Relaxed structures from a DFT study of an O vacancy in amorphous In-Ga-Zn oxide (In:Ga:Zn = 1:4:1)

They can include metastable forms and reference structures, such as a clean host or a free molecule. Learned potentials proposed many of the starting structures, and made any amorphous part.

A periodic cell (Ga48In12O101Zn12, charge +2), relaxed in HSE06:
173
Lattice="12.9088 0 0 0 12.9088 0 0 0 12.9088" pbc="T T T"
O 8.208 1.22 0.123
In 2.72 10.214 0.1
In 1.271 0.175 0.272
O 10.816 9.351 0.307
Ga 7.197 4.167 0.51
O 6.756 6.056 0.489
O 4.969 10.812 0.49
O 12.488 1.281 0.706
Zn 10.863 0.228 0.972
O 0.084 3.722 0.974
Ga 1.036 5.268 1.14
Ga 6.395 9.627 1.142
O 12.845 11.477 1.126
Ga 4.561 12.529 1.079
O 10.169 2.182 1.238
Ga 8.798 6.634 1.19
O 7.919 10.711 1.188
O 4.186 6.818 1.423
In 11.828 7.882 1.392
O 2.763 12.263 1.399
O 3.92 2.799 1.524
O 8.687 4.841 1.647
O 6.962 2.787 1.776
Ga 8.542 1.756 2.032
O 0.558 6.791 1.992
O 7.656 7.878 2.029
O 2.322 9.588 2.008
Ga 11.766 2.774 2.06
Ga 5.975 6.994 2.054
O 10.205 7.097 2.351
O 5.389 8.859 2.523
Ga 0.735 10.52 2.51
O 4.857 0.302 2.745
O 2.035 4.777 2.685
O 9.372 12.86 2.675
Ga 2.694 3.108 2.855
Ga 8.473 11.168 2.935
Zn 3.649 5.753 2.998
In 5.459 2.337 3.055
O 12.727 9.038 3.097
Ga 3.632 9.067 3.128
O 11.251 4.176 3.23
Ga 9.4 4.375 3.276
O 1.867 1.603 3.437
O 11.907 1.444 3.498
Zn 2.895 12.809 3.486
O 5.516 6.032 3.55
Ga 0.828 7.555 3.608
O 8.872 2.614 3.689
O 9.478 9.974 3.83
O 1.364 11.576 3.844
In 9.031 7.886 3.911
O 6.916 11.146 3.894
O 2.683 7.62 3.973
Ga 10.634 0.238 4.111
O 4.096 3.556 4.07
O 8.753 5.663 4.445
Zn 5.74 12.514 4.389
Zn 6.152 9.455 4.484
O 4.211 10.084 4.513
Ga 0.466 1.654 4.626
O 11.5 11.608 4.578
Zn 12.313 4.753 4.739
O 6.332 1.434 4.784
O 0.021 6.611 4.94
O 7.246 7.961 4.983
Ga 6.166 6.479 5.247
O 3.978 12.713 5.341
O 0.446 3.284 5.429
Ga 0.343 11.462 5.385
O 10.382 8.281 5.516
Ga 10.558 10.156 5.457
In 8.142 1.89 5.585
O 9.755 0.595 5.659
Ga 4.091 4.168 5.845
Ga 3.129 7.237 5.777
O 4.873 7.645 5.942
O 0.471 0.374 5.971
Ga 3.544 11.012 5.961
O 5.778 4.864 6.14
O 2.824 5.483 6.136
Ga 11.696 7.247 6.143
Ga 9.021 5.293 6.215
O 12.399 10.042 6.329
O 10.849 5.54 6.373
O 1.825 10.902 6.51
Zn 4.384 1.255 6.623
O 8.4 3.605 6.603
O 3.137 2.829 6.671
O 1.979 8.043 6.948
O 9.553 10.863 6.89
Ga 1.447 3.492 7.006
O 4.622 10.36 7.276
O 7.801 5.982 7.412
Ga 0.91 9.496 7.391
Ga 9.951 12.612 7.356
O 5.814 2.452 7.582
Zn 5.318 8.553 7.606
Ga 6.789 4.112 7.66
O 0.448 4.849 7.721
Ga 0.364 0.498 7.811
O 12.418 7.684 7.803
O 8.633 1.015 7.936
Zn 11.456 4.816 8.069
O 11.554 0.041 8.245
In 1.594 6.441 8.215
O 0.852 2.227 8.3
O 4.458 0.258 8.379
O 10.98 3.032 8.584
O 6.92 8.639 8.617
O 9.456 8.151 8.747
In 8.502 10.058 8.683
Ga 5.052 11.466 8.661
O 6.891 11.526 8.678
Ga 7.903 7.112 8.841
O 4.085 7.471 8.759
Ga 9.292 2.459 8.96
Ga 11.13 7.577 9.104
O 1.486 12.742 9.113
Ga 5.205 1.781 9.184
O 8.012 3.693 9.178
O 5.76 4.696 9.196
O 1.428 9.795 9.189
O 2.8 5.06 9.269
Ga 7.839 0.013 9.394
O 9.385 11.861 9.396
Ga 12.483 2.734 9.573
Ga 4.415 5.824 9.556
O 10.914 5.833 9.627
In 3.132 8.81 9.964
O 4.455 10.468 10.115
O 6.68 1.219 10.223
Zn 2.222 1.31 10.16
Ga 1.095 11.323 10.179
O 3.867 2.284 10.311
O 1.389 7.168 10.251
In 10.981 12.79 10.412
O 7.465 6.317 10.486
O 9.466 1.442 10.554
Ga 7.057 4.361 10.604
O 11.527 8.411 10.675
O 12.473 1.338 10.78
O 0.285 3.904 10.797
Zn 1.694 5.134 10.828
O 12.314 11.258 10.889
O 8.805 9.709 11.161
O 4.756 6.396 11.328
Ga 0.216 7.82 11.485
Zn 5.796 10.453 11.45
In 10.837 5.343 11.634
O 7.202 11.864 11.591
O 2.045 11.683 11.722
Ga 6.444 7.045 11.82
Ga 10 8.523 11.752
Ga 6.773 0.717 12.017
O 11.028 3.365 11.972
O 5.912 3.699 12.043
O 8.427 4.01 11.967
O 3.228 8.515 12.009
O 1.909 1.898 12.132
Ga 9.444 2.445 12.174
Ga 12.862 2.66 12.247
In 4.059 2.637 12.367
O 9.528 6.864 12.401
O 6.348 8.771 12.393
Ga 8.694 11.092 12.379
O 10.324 11.974 12.473
O 12.357 6.492 12.564
O 0.582 9.229 12.601
Ga 12.095 10.549 12.583
O 5.092 0.781 12.695
O 2.254 5.482 12.655
Ga 3.529 6.809 12.657

A periodic cell (Ga48In12O101Zn12, charge +2), relaxed in r2SCAN:
173
Lattice="12.9088 0 0 0 12.9088 0 0 0 12.9088" pbc="T T T"
O 8.175 1.242 0.119
In 2.943 10.255 0.116
In 1.26 0.104 0.24
O 10.608 9.417 0.25
Ga 7.241 4.168 0.494
O 6.722 6.03 0.492
O 5.054 10.83 0.479
O 12.472 1.23 0.66
O 0.154 3.631 0.908
Zn 10.854 0.184 0.973
Ga 0.773 5.349 0.973
Ga 6.453 9.544 1.14
O 7.924 10.707 1.146
O 12.788 11.454 1.082
Ga 4.611 12.549 1.072
O 10.163 2.17 1.191
Ga 8.763 6.669 1.176
O 4.106 6.711 1.441
In 11.791 8.021 1.357
O 2.805 12.214 1.354
O 3.865 2.919 1.465
O 8.747 4.86 1.615
O 6.966 2.828 1.789
Ga 8.544 1.784 2.035
Ga 11.796 2.713 1.978
O 0.459 6.819 1.995
O 7.577 7.908 1.988
O 2.303 9.553 1.957
Ga 5.893 6.951 2.061
O 10.178 7.162 2.303
Ga 0.745 10.534 2.448
O 5.323 8.826 2.477
O 9.365 12.863 2.636
O 4.826 0.368 2.727
Ga 2.565 3.134 2.746
O 1.755 4.775 2.783
Ga 8.456 11.177 2.899
In 5.4 2.426 3.021
Zn 3.512 5.704 3.033
O 11.386 4.194 3.086
Ga 3.593 9.065 3.128
O 12.688 9.112 3.111
Ga 9.535 4.404 3.241
O 1.841 1.563 3.312
O 11.904 1.41 3.445
Zn 2.91 12.808 3.462
O 5.443 6.022 3.574
Ga 0.785 7.629 3.587
O 8.965 2.645 3.671
O 9.441 9.982 3.814
O 6.86 11.151 3.808
O 1.381 11.582 3.792
In 9.019 7.886 3.909
O 3.972 3.625 3.984
O 2.643 7.623 3.959
Ga 10.628 0.227 4.086
Zn 0.027 4.774 4.165
O 8.817 5.676 4.397
Zn 6.131 9.454 4.439
Zn 5.748 12.559 4.351
O 4.207 10.091 4.494
O 11.5 11.59 4.526
Ga 0.475 1.622 4.561
O 6.332 1.483 4.711
O 0.043 6.593 4.899
O 7.206 7.957 4.955
O 0.53 3.278 5.304
Ga 6.115 6.476 5.27
Ga 0.343 11.445 5.333
O 3.987 12.724 5.32
O 10.431 8.274 5.449
Ga 10.565 10.145 5.428
O 9.737 0.565 5.631
In 8.15 1.904 5.55
Ga 4.022 4.156 5.788
Ga 3.08 7.217 5.769
O 0.483 0.357 5.915
Ga 3.545 11.02 5.949
O 4.823 7.64 5.951
O 5.707 4.822 6.1
O 2.736 5.456 6.052
Ga 11.675 7.153 6.107
Ga 8.943 5.329 6.195
O 12.384 10.06 6.319
O 1.819 10.892 6.472
Zn 4.37 1.245 6.617
O 3.127 2.806 6.649
O 8.348 3.63 6.573
O 10.676 5.671 6.582
O 9.521 10.827 6.848
Ga 1.418 3.473 6.947
O 1.964 8.033 6.956
O 7.633 6.012 7.332
O 4.589 10.365 7.29
Ga 9.921 12.578 7.339
Ga 0.889 9.488 7.367
O 5.813 2.404 7.541
Ga 6.73 4.093 7.617
Zn 5.282 8.562 7.597
O 0.385 4.791 7.686
Ga 0.37 0.443 7.761
O 12.402 7.649 7.784
O 8.592 1.001 7.899
Zn 11.396 4.72 8.047
O 0.854 2.178 8.231
In 1.464 6.432 8.207
O 11.559 12.89 8.191
O 4.399 0.259 8.395
O 10.966 2.928 8.532
O 6.872 8.646 8.624
O 9.409 8.087 8.732
In 8.481 10.036 8.667
Ga 5.009 11.468 8.688
O 6.851 11.519 8.706
Ga 7.827 7.093 8.801
O 4.107 7.469 8.775
Ga 9.258 2.435 8.929
O 8.02 3.72 9.134
Ga 11.079 7.463 9.06
O 1.488 12.694 9.085
Ga 5.178 1.797 9.161
O 5.703 4.621 9.182
O 2.757 5.062 9.196
O 1.413 9.756 9.163
O 9.382 11.853 9.325
Ga 7.824 0.007 9.406
Ga 12.488 2.683 9.515
Ga 4.381 5.797 9.527
O 10.894 5.734 9.641
In 3.102 8.778 9.978
Zn 2.209 1.296 10.096
O 6.656 1.254 10.196
O 4.439 10.455 10.159
Ga 1.071 11.278 10.152
O 3.824 2.333 10.261
O 1.335 7.126 10.27
In 10.981 12.759 10.361
O 9.412 1.395 10.52
O 7.402 6.284 10.452
Ga 7.047 4.328 10.571
O 12.497 1.267 10.719
O 0.369 3.795 10.731
O 11.458 8.298 10.658
Zn 1.703 5.093 10.791
O 12.279 11.169 10.839
O 8.73 9.73 11.068
O 4.691 6.339 11.335
Zn 5.899 10.432 11.379
Ga 0.112 7.682 11.505
O 7.227 11.906 11.542
In 10.633 5.257 11.641
Ga 9.906 8.515 11.671
O 1.99 11.556 11.725
Ga 6.386 6.999 11.806
O 11.057 3.279 11.88
O 8.5 4.029 11.932
Ga 6.755 0.757 11.989
O 5.972 3.642 12.019
O 3.121 8.478 12.037
O 1.921 1.811 12.093
Ga 9.463 2.388 12.154
Ga 12.893 2.597 12.182
In 4.024 2.657 12.321
Ga 8.703 11.088 12.349
O 9.429 6.876 12.361
O 6.316 8.739 12.357
O 10.313 12.003 12.414
Ga 12.01 10.512 12.543
O 2.179 5.449 12.644
O 12.309 6.287 12.586
O 5.069 0.803 12.665
Ga 3.457 6.767 12.669
O 0.309 9.027 12.746

A periodic cell (Ga48In12O101Zn12, charge +2), relaxed in HSE06:
173
Lattice="12.9088 0 0 0 12.9088 0 0 0 12.9088" pbc="T T T"
O 8.189 1.256 0.119
In 2.975 10.27 0.11
In 1.266 0.092 0.223
O 10.608 9.417 0.254
Ga 7.25 4.169 0.484
O 6.707 6.019 0.497
O 5.062 10.831 0.485
O 12.496 1.222 0.662
O 0.159 3.625 0.905
Zn 10.869 0.188 0.958
Ga 0.748 5.35 0.962
Ga 6.461 9.533 1.141
O 12.809 11.444 1.062
Ga 4.619 12.546 1.077
O 10.184 2.158 1.181
Ga 8.757 6.678 1.185
O 7.93 10.695 1.157
O 2.812 12.22 1.33
O 4.094 6.745 1.425
In 11.78 8.027 1.372
O 3.878 2.911 1.452
O 8.756 4.874 1.611
O 6.988 2.839 1.785
O 2.324 9.573 1.941
Ga 8.564 1.794 2.026
Ga 11.807 2.708 1.979
O 0.406 6.783 2.025
O 7.556 7.9 1.979
Ga 5.877 6.95 2.053
O 10.158 7.194 2.31
Ga 0.764 10.535 2.43
O 5.32 8.831 2.475
O 9.367 12.864 2.649
O 4.816 0.361 2.73
Ga 2.596 3.129 2.75
O 1.776 4.764 2.777
Ga 8.46 11.177 2.906
In 5.422 2.405 2.994
Zn 3.475 5.75 3.014
O 11.403 4.194 3.075
Ga 3.592 9.072 3.126
O 12.704 9.116 3.088
Ga 9.561 4.425 3.227
O 1.844 1.575 3.324
O 11.91 1.407 3.447
Zn 2.907 12.821 3.458
O 9.004 2.666 3.645
O 5.4 6.027 3.561
Ga 0.766 7.628 3.59
O 9.432 9.979 3.832
O 6.873 11.157 3.817
O 1.379 11.584 3.78
In 9.019 7.887 3.93
O 4.004 3.553 3.986
O 2.62 7.649 3.959
Ga 10.635 0.226 4.085
Zn 0.045 4.778 4.161
O 8.851 5.677 4.402
Zn 6.14 9.458 4.415
Zn 5.763 12.574 4.358
O 4.213 10.094 4.488
O 11.497 11.591 4.538
O 6.419 1.475 4.63
Ga 0.476 1.623 4.563
O 0.025 6.6 4.903
O 7.188 7.932 4.933
O 0.515 3.274 5.308
Ga 6.073 6.476 5.252
Ga 0.349 11.445 5.323
O 4.006 12.73 5.335
Ga 10.569 10.148 5.436
In 8.19 1.935 5.494
O 10.436 8.28 5.454
O 9.751 0.587 5.631
Ga 4.021 4.142 5.761
Ga 3.059 7.203 5.766
O 0.485 0.351 5.915
Ga 3.566 11.024 5.94
O 2.733 5.438 5.957
O 4.798 7.632 5.957
O 5.697 4.828 6.095
Ga 11.66 7.143 6.118
Ga 8.929 5.322 6.199
O 12.401 10.066 6.322
O 1.838 10.878 6.44
O 8.321 3.626 6.561
O 10.654 5.674 6.604
Zn 4.298 1.24 6.666
O 3.106 2.823 6.652
Ga 1.4 3.482 6.944
O 9.53 10.839 6.853
O 1.948 8.007 6.965
O 4.595 10.375 7.289
Ga 9.924 12.59 7.331
O 7.64 5.995 7.352
Ga 0.916 9.5 7.352
O 5.777 2.413 7.552
Ga 6.711 4.089 7.616
Zn 5.276 8.566 7.593
O 0.385 4.809 7.681
Ga 0.354 0.453 7.76
O 12.378 7.639 7.793
O 8.608 0.985 7.919
Zn 11.396 4.726 8.059
O 0.818 2.187 8.219
In 1.413 6.455 8.243
O 11.549 12.897 8.195
O 4.4 0.25 8.422
O 10.949 2.944 8.562
O 6.891 8.65 8.585
O 9.403 8.09 8.746
In 8.488 10.033 8.655
Ga 5.023 11.463 8.689
O 6.862 11.509 8.71
Ga 7.823 7.095 8.801
O 4.118 7.502 8.803
Ga 9.248 2.424 8.945
O 7.989 3.689 9.135
Ga 11.067 7.465 9.075
O 1.434 9.773 9.146
O 1.469 12.708 9.087
Ga 5.194 1.782 9.175
O 5.701 4.657 9.178
O 2.745 5.11 9.195
O 9.383 11.831 9.345
Ga 7.837 12.899 9.403
Ga 12.468 2.661 9.529
Ga 4.374 5.82 9.528
O 10.904 5.741 9.663
In 3.108 8.807 9.98
Zn 2.215 1.299 10.111
Ga 1.067 11.283 10.146
O 6.665 1.222 10.2
O 4.459 10.459 10.16
O 3.845 2.321 10.278
O 1.302 7.134 10.279
In 10.976 12.74 10.365
O 9.422 1.388 10.529
O 7.394 6.293 10.457
Ga 7.039 4.34 10.563
O 12.474 1.252 10.73
O 0.4 3.75 10.728
O 11.445 8.297 10.67
Zn 1.688 5.092 10.793
O 12.282 11.16 10.842
O 8.719 9.716 11.092
O 4.678 6.348 11.34
Zn 5.922 10.421 11.379
Ga 0.086 7.664 11.52
In 10.614 5.256 11.649
O 7.242 11.894 11.563
Ga 9.9 8.51 11.685
O 1.985 11.535 11.72
Ga 6.374 6.989 11.816
O 11.064 3.29 11.881
O 8.508 4.032 11.926
Ga 6.782 0.74 11.994
O 5.981 3.648 12.011
O 3.105 8.501 12.023
O 1.933 1.787 12.092
Ga 9.473 2.394 12.146
Ga 12.896 2.586 12.188
In 4.053 2.63 12.324
O 9.428 6.873 12.373
O 6.305 8.728 12.365
Ga 8.715 11.075 12.363
O 10.316 11.997 12.416
Ga 12.019 10.494 12.543
O 2.149 5.494 12.641
O 12.288 6.271 12.591
O 5.107 0.802 12.688
Ga 3.439 6.793 12.658
O 0.28 8.993 12.768

A periodic cell (Ga48In12O101Zn12, charge +2), relaxed in r2SCAN:
173
Lattice="12.9088 0 0 0 12.9088 0 0 0 12.9088" pbc="T T T"
In 2.687 10.252 0.085
In 1.263 0.246 0.244
O 8.182 1.167 0.154
O 10.796 9.353 0.307
Ga 7.128 4.149 0.543
O 6.732 6.052 0.487
O 4.969 10.833 0.477
O 12.443 1.323 0.768
Zn 10.865 0.221 1.019
O 12.852 3.832 0.996
Ga 1.017 5.298 1.141
Ga 6.377 9.648 1.129
O 12.822 11.508 1.121
Ga 4.535 12.546 1.077
Ga 8.819 6.593 1.186
O 7.909 10.723 1.178
O 10.106 2.211 1.271
In 11.838 7.898 1.396
O 2.737 12.252 1.385
O 4.175 6.831 1.451
O 3.958 2.846 1.569
O 8.62 4.822 1.7
O 6.917 2.745 1.785
O 0.614 6.856 1.978
O 7.682 7.853 2.031
O 2.314 9.584 2.004
Ga 8.497 1.724 2.062
Ga 11.714 2.793 2.085
Ga 5.983 6.993 2.061
O 10.232 7.056 2.351
O 5.408 8.866 2.526
Ga 0.728 10.535 2.494
O 2.002 4.79 2.697
O 9.37 12.85 2.675
O 4.84 0.302 2.755
Ga 2.669 3.118 2.844
Ga 8.472 11.159 2.932
Zn 3.648 5.73 3.01
In 5.429 2.353 3.106
Ga 3.636 9.064 3.114
O 12.714 9.064 3.126
O 11.178 4.15 3.309
Ga 9.322 4.33 3.33
O 1.853 1.598 3.415
O 11.86 1.447 3.521
Zn 2.877 12.806 3.48
O 5.52 6.03 3.563
Ga 0.837 7.578 3.62
O 8.761 2.573 3.748
O 9.474 9.96 3.827
O 1.346 11.595 3.832
In 9.03 7.867 3.895
O 6.913 11.15 3.896
O 2.696 7.623 3.986
Ga 10.6 0.235 4.143
O 4.053 3.594 4.109
Zn 5.697 12.474 4.383
O 8.7 5.664 4.477
Zn 6.153 9.453 4.494
O 4.22 10.092 4.506
Ga 0.449 1.649 4.603
O 11.469 11.597 4.591
Zn 12.296 4.746 4.763
O 6.196 1.425 4.915
O 0.036 6.605 4.944
O 7.257 7.982 5.004
Ga 6.194 6.484 5.256
O 0.474 3.279 5.426
Ga 0.32 11.432 5.37
O 3.95 12.714 5.35
O 10.362 8.258 5.534
Ga 10.53 10.142 5.474
O 9.687 0.559 5.68
In 8.061 1.862 5.696
Ga 3.142 7.252 5.788
O 0.436 0.36 5.935
Ga 4.102 4.195 5.88
O 4.891 7.657 5.952
Ga 3.525 11.006 5.958
Ga 11.712 7.254 6.145
O 5.8 4.87 6.164
Ga 9.05 5.314 6.239
O 2.823 5.498 6.193
O 12.367 10.025 6.344
O 10.882 5.532 6.386
Zn 4.554 1.3 6.519
O 1.802 10.858 6.477
O 8.456 3.617 6.633
O 3.208 2.827 6.744
O 9.517 10.84 6.91
Ga 1.484 3.471 6.998
O 1.998 8.051 6.97
O 4.611 10.388 7.293
O 7.803 5.994 7.434
Ga 0.886 9.477 7.411
Ga 9.898 12.594 7.385
O 5.94 2.433 7.561
Zn 5.324 8.574 7.612
Ga 6.854 4.148 7.678
O 0.466 4.798 7.747
Ga 0.286 0.476 7.756
O 12.441 7.678 7.812
O 8.617 1.042 7.968
Zn 11.476 4.767 8.082
In 1.619 6.411 8.21
O 11.506 0.053 8.256
O 0.936 2.161 8.297
O 4.385 0.348 8.422
O 11.06 2.974 8.619
O 6.899 8.653 8.667
In 8.48 10.072 8.73
Ga 5.024 11.519 8.672
O 6.86 11.597 8.69
O 4.119 7.441 8.755
O 9.453 8.154 8.764
Ga 7.902 7.123 8.87
O 1.461 12.601 8.938
Ga 9.339 2.474 8.988
Ga 11.131 7.563 9.1
Ga 5.276 1.916 9.19
O 8.073 3.734 9.208
O 5.737 4.584 9.223
O 1.406 9.762 9.213
O 2.817 5.02 9.281
Zn 2.628 1.096 9.443
O 9.377 11.874 9.41
Ga 7.841 0.046 9.471
Ga 12.593 2.696 9.613
Ga 4.433 5.792 9.571
O 10.899 5.815 9.601
In 3.139 8.788 9.962
O 4.426 10.502 10.119
Ga 1.071 11.318 10.175
O 6.679 1.291 10.259
O 3.832 2.282 10.263
O 1.425 7.154 10.259
In 10.987 12.825 10.439
O 7.429 6.298 10.487
O 9.434 1.429 10.581
Ga 7.061 4.329 10.642
O 11.531 8.391 10.678
O 12.54 1.317 10.84
O 0.232 3.974 10.821
Zn 1.727 5.111 10.845
O 12.283 11.244 10.864
O 8.804 9.715 11.158
O 4.739 6.396 11.335
Zn 5.783 10.477 11.44
Ga 0.245 7.846 11.475
In 10.948 5.317 11.617
O 7.196 11.899 11.557
O 2.034 11.744 11.689
Ga 6.426 7.051 11.826
Ga 9.992 8.504 11.752
Ga 6.719 0.749 12.049
O 11.005 3.326 11.958
O 8.372 3.969 12.021
O 3.23 8.528 12.025
O 5.848 3.682 12.055
Ga 9.42 2.43 12.228
Ga 12.877 2.704 12.305
O 1.867 2.115 12.44
In 3.943 2.666 12.37
O 9.558 6.824 12.393
O 6.346 8.789 12.379
Ga 8.684 11.113 12.373
O 10.327 11.98 12.493
O 12.419 6.506 12.571
O 0.578 9.272 12.588
Ga 12.059 10.578 12.581
O 5.017 0.794 12.669
O 2.274 5.453 12.672
Ga 3.518 6.817 12.678

A periodic cell (Ga48In12O101Zn12, charge +2), relaxed in HSE06:
173
Lattice="12.9088 0 0 0 12.9088 0 0 0 12.9088" pbc="T T T"
O 8.189 1.188 0.149
In 2.676 10.25 0.077
In 1.272 0.242 0.235
O 10.833 9.339 0.312
Ga 7.13 4.143 0.533
O 6.729 6.043 0.494
O 4.963 10.83 0.483
O 12.463 1.315 0.762
Zn 10.87 0.23 0.996
O 12.883 3.813 0.999
Ga 6.37 9.652 1.13
O 12.847 11.498 1.106
Ga 4.534 12.539 1.079
Ga 1.03 5.285 1.152
Ga 8.81 6.593 1.195
O 7.911 10.708 1.19
O 10.127 2.194 1.26
O 4.178 6.851 1.44
In 11.824 7.875 1.411
O 2.737 12.26 1.375
O 3.961 2.827 1.566
O 8.633 4.819 1.686
O 6.93 2.754 1.792
Ga 8.512 1.734 2.048
O 0.578 6.82 2.001
O 7.674 7.839 2.041
O 2.326 9.597 1.995
Ga 11.727 2.785 2.077
Ga 5.981 6.995 2.06
O 10.215 7.066 2.361
O 5.406 8.87 2.526
Ga 0.737 10.533 2.485
O 2.03 4.779 2.689
O 9.362 12.851 2.685
O 4.835 0.295 2.755
Ga 2.693 3.11 2.854
Ga 8.472 11.159 2.937
Zn 3.642 5.756 2.993
In 5.437 2.337 3.089
Ga 3.636 9.069 3.114
O 12.727 9.057 3.102
O 11.197 4.149 3.291
Ga 9.348 4.346 3.312
O 1.857 1.608 3.435
O 11.867 1.445 3.52
Zn 2.871 12.812 3.475
O 5.503 6.038 3.56
Ga 0.825 7.573 3.623
O 8.796 2.588 3.722
O 9.462 9.957 3.839
O 1.339 11.592 3.827
In 9.024 7.868 3.907
O 6.921 11.156 3.904
O 2.68 7.638 3.987
Ga 10.603 0.235 4.136
O 4.075 3.557 4.111
Zn 5.711 12.491 4.385
O 8.731 5.66 4.473
Zn 6.159 9.458 4.48
O 4.218 10.094 4.5
Ga 0.447 1.649 4.609
O 11.463 11.599 4.598
Zn 12.295 4.744 4.764
O 6.238 1.432 4.88
O 0.015 6.61 4.944
O 7.244 7.965 4.994
Ga 6.16 6.49 5.253
O 0.458 3.271 5.437
Ga 0.321 11.434 5.366
O 3.966 12.718 5.359
O 10.367 8.265 5.53
Ga 10.53 10.145 5.476
In 8.089 1.886 5.635
O 9.695 0.578 5.673
Ga 3.126 7.249 5.787
O 0.429 0.356 5.94
Ga 4.095 4.192 5.868
O 4.87 7.658 5.956
Ga 3.536 11.01 5.95
O 5.786 4.88 6.166
Ga 9.036 5.304 6.237
O 2.819 5.494 6.156
Ga 11.693 7.243 6.152
O 12.375 10.037 6.35
O 10.864 5.528 6.4
Zn 4.52 1.302 6.543
O 1.814 10.849 6.457
O 8.421 3.612 6.619
O 3.187 2.838 6.735
O 9.524 10.855 6.91
Ga 1.469 3.472 7.003
O 1.982 8.034 6.976
O 4.617 10.396 7.285
O 7.814 5.98 7.449
Ga 0.899 9.486 7.4
Ga 9.901 12.61 7.37
O 5.898 2.441 7.576
Zn 5.316 8.579 7.615
Ga 6.834 4.143 7.68
O 0.468 4.807 7.75
Ga 0.273 0.481 7.76
O 12.419 7.672 7.811
O 8.629 1.031 7.978
Zn 11.475 4.778 8.097
In 1.596 6.42 8.226
O 11.494 0.061 8.258
O 0.913 2.163 8.297
O 4.383 0.332 8.437
O 11.044 2.99 8.638
O 6.919 8.656 8.632
In 8.487 10.071 8.71
Ga 5.031 11.508 8.671
O 6.864 11.584 8.684
O 4.121 7.47 8.777
O 9.452 8.159 8.769
Ga 7.903 7.125 8.868
O 1.441 12.609 8.945
Ga 9.331 2.466 8.999
Ga 11.126 7.572 9.108
Ga 5.281 1.882 9.202
O 8.044 3.703 9.206
O 5.744 4.63 9.219
O 1.416 9.776 9.2
O 2.814 5.056 9.285
O 9.37 11.857 9.432
Ga 7.846 0.03 9.45
Zn 2.624 1.092 9.456
Ga 12.575 2.687 9.62
Ga 4.43 5.816 9.573
O 10.912 5.828 9.624
In 3.13 8.803 9.964
O 4.435 10.495 10.112
Ga 1.063 11.318 10.174
O 6.686 1.252 10.258
O 3.847 2.264 10.275
O 1.407 7.165 10.256
In 10.977 12.813 10.441
O 7.433 6.311 10.492
O 9.454 1.434 10.589
Ga 7.054 4.341 10.636
O 11.526 8.399 10.681
O 12.512 1.315 10.844
O 0.251 3.947 10.82
Zn 1.717 5.116 10.849
O 12.282 11.249 10.867
O 8.804 9.696 11.188
O 4.742 6.402 11.341
Zn 5.777 10.466 11.45
Ga 0.234 7.847 11.477
In 10.935 5.333 11.629
O 7.195 11.879 11.585
O 2.031 11.738 11.685
Ga 6.428 7.044 11.836
Ga 10.002 8.502 11.769
O 11.011 3.355 11.979
O 8.366 3.97 12.01
O 3.236 8.542 12.014
Ga 6.74 0.728 12.05
O 5.846 3.683 12.05
Ga 9.43 2.445 12.217
Ga 12.889 2.698 12.303
O 1.883 2.093 12.423
In 3.963 2.634 12.374
O 9.559 6.828 12.411
O 6.339 8.778 12.393
Ga 8.686 11.098 12.382
O 10.324 11.969 12.496
O 12.396 6.524 12.573
O 0.603 9.28 12.557
Ga 12.079 10.568 12.579
O 5.046 0.787 12.686
O 2.255 5.496 12.673
Ga 3.519 6.835 12.671
